Relaxed structures: monolayer ZrS3 on NiTe2

The learned potential PET-MAD placed the sheet on the contact. DFT then relaxed the sheet and the contact's outer planes.

The sheet on a slab of the contact (Ni32S66Te64Zr22), relaxed in r2SCAN+rVV10:
184
Lattice="-10.9039 10.3096 0 -14.5386 -5.1548 0 0 0 31.4147" pbc="T T F"
Te -15.144 -3.007 7.057
Te -11.51 -1.718 7.057
Te -17.87 -0.43 7.057
Te -7.875 -0.43 7.057
Te -14.236 0.859 7.057
Te -4.24 0.859 7.057
Te -20.596 2.148 7.057
Te -10.601 2.148 7.057
Te -16.962 3.437 7.057
Te -6.966 3.437 7.057
Te -23.322 4.725 7.057
Te -13.327 4.725 7.057
Te -19.688 6.014 7.057
Te -9.692 6.014 7.057
Te -16.053 7.303 7.057
Te -12.418 8.591 7.057
Ni -13.024 -3.437 8.379
Ni -9.39 -2.148 8.379
Ni -15.75 -0.859 8.379
Ni -5.755 -0.859 8.379
Ni -12.116 0.43 8.379
Ni -2.12 0.43 8.379
Ni -18.476 1.718 8.379
Ni -8.481 1.718 8.379
Ni -14.841 3.007 8.379
Ni -4.846 3.007 8.379
Ni -21.202 4.296 8.379
Ni -11.207 4.296 8.379
Ni -17.567 5.584 8.379
Ni -7.572 5.584 8.379
Ni -13.933 6.873 8.379
Ni -10.298 8.162 8.379
Te -10.904 -3.866 9.662
Te -7.269 -2.577 9.662
Te -13.63 -1.289 9.662
Te -3.635 -1.289 9.662
Te -9.995 0 9.662
Te 0 0 9.662
Te -16.356 1.289 9.662
Te -6.361 1.289 9.662
Te -12.721 2.577 9.662
Te -2.726 2.577 9.662
Te -19.082 3.866 9.662
Te -9.087 3.866 9.662
Te -15.447 5.155 9.662
Te -5.452 5.155 9.662
Te -11.813 6.444 9.662
Te -8.178 7.732 9.662
Te -14.979 -2.911 12.408
Te -11.343 -1.621 12.411
Te -17.703 -0.31 12.407
Te -7.712 -0.332 12.408
Te -14.063 0.976 12.407
Te -4.073 0.953 12.41
Te -20.413 2.268 12.439
Te -10.431 2.267 12.405
Te -16.777 3.557 12.443
Te -6.797 3.556 12.41
Te -23.144 4.826 12.442
Te -13.145 4.848 12.44
Te -19.504 6.11 12.442
Te -9.505 6.134 12.441
Te -15.874 7.4 12.444
Te -12.237 8.69 12.447
Ni -12.827 -3.325 13.698
Ni -9.189 -2.04 13.697
Ni -5.557 -0.751 13.7
Ni -15.542 -0.743 13.677
Ni -11.903 0.544 13.681
Ni -1.919 0.536 13.703
Ni -18.253 1.843 13.71
Ni -8.275 1.836 13.677
Ni -14.615 3.13 13.71
Ni -4.638 3.123 13.678
Ni -20.986 4.411 13.732
Ni -10.982 4.42 13.709
Ni -17.349 5.698 13.737
Ni -7.345 5.706 13.715
Ni -13.719 6.991 13.735
Ni -10.079 8.278 13.734
Te -14.304 -5.022 15.042
Te -10.676 -3.73 15.03
Te -17.016 -2.448 14.989
Te -7.038 -2.446 15.032
Te -13.385 -1.157 14.998
Te -3.407 -1.153 15.039
Te -19.711 0.123 15.022
Te -9.744 0.126 15.001
Te -16.081 1.413 15.01
Te -6.118 1.419 14.992
Te -12.44 2.701 15.008
Te -8.813 3.99 15.018
Te -22.449 2.705 15.052
Te -18.822 3.994 15.057
Te -15.183 5.28 15.064
Te -11.552 6.573 15.051
S -13.146 -3.641 18.451
S -16.782 -1.597 18.497
S -13.152 -1.572 18.542
S -9.524 -1.615 18.465
S -5.877 -1.606 18.469
S -20.433 1.477 18.488
S -16.811 1.466 18.511
S -13.165 1.494 18.463
S -9.518 1.5 18.473
S -5.887 1.456 18.541
S -2.255 1.487 18.481
S -20.442 3.547 18.47
S -16.792 3.536 18.459
S -5.895 3.525 18.453
S -13.162 3.565 18.501
S -9.542 3.57 18.519
S -20.408 6.625 18.506
S -16.792 6.634 18.486
S -13.165 6.649 18.464
S -9.518 6.644 18.463
S -13.141 8.72 18.502
S -9.527 8.714 18.485
Zr -14.97 -2.643 20.063
Zr -11.332 -2.641 20.065
Zr -7.697 -2.63 20.057
Zr -22.25 2.517 20.056
Zr -18.617 2.524 20.057
Zr -14.982 2.514 20.058
Zr -11.349 2.51 20.063
Zr -7.708 2.522 20.068
Zr -4.067 2.522 20.064
Zr -14.971 7.674 20.055
Zr -11.339 7.664 20.056
S -22.245 5.094 20.949
S -18.608 5.098 20.948
S -14.977 5.095 20.947
S -18.614 -0.057 20.953
S -14.975 -0.061 20.956
S -11.337 -0.062 20.955
S -7.708 -0.057 20.954
S -4.067 -0.058 20.954
S -0.432 -0.063 20.951
S -11.343 5.092 20.951
S -7.706 5.096 20.953
S -16.79 -2.638 21.933
S -13.154 -2.643 21.933
S -9.515 -2.635 21.93
S -20.43 2.519 21.927
S -16.796 2.52 21.927
S -13.164 2.514 21.93
S -9.527 2.515 21.934
S -5.886 2.523 21.934
S -16.787 7.674 21.927
S -13.156 7.67 21.927
S -9.524 7.67 21.927
Zr -16.794 -0.059 22.823
Zr -13.158 -0.062 22.825
Zr -9.522 -0.059 22.829
Zr -5.886 -0.058 22.823
Zr -2.25 -0.061 22.823
Zr -24.06 5.093 22.824
Zr -20.426 5.096 22.819
Zr -16.792 5.096 22.82
Zr -13.16 5.094 22.821
Zr -9.526 5.094 22.823
Zr -5.89 5.097 22.826
S -14.972 -4.181 24.394
S -18.611 -1.092 24.395
S -14.977 -1.095 24.393
S -11.34 -1.096 24.396
S -7.701 -1.094 24.395
S -4.069 -1.095 24.392
S -18.61 0.979 24.393
S -14.976 0.976 24.393
S -11.342 0.975 24.396
S -7.702 0.977 24.395
S -4.067 0.975 24.393
S -22.24 4.059 24.391
S -18.609 4.061 24.389
S -14.977 4.061 24.391
S -11.343 4.06 24.392
S -7.708 4.062 24.394
S -22.241 6.13 24.391
S -18.609 6.132 24.389
S -14.976 6.131 24.39
S -11.344 6.13 24.391
S -7.71 6.132 24.393
S -11.338 9.212 24.393
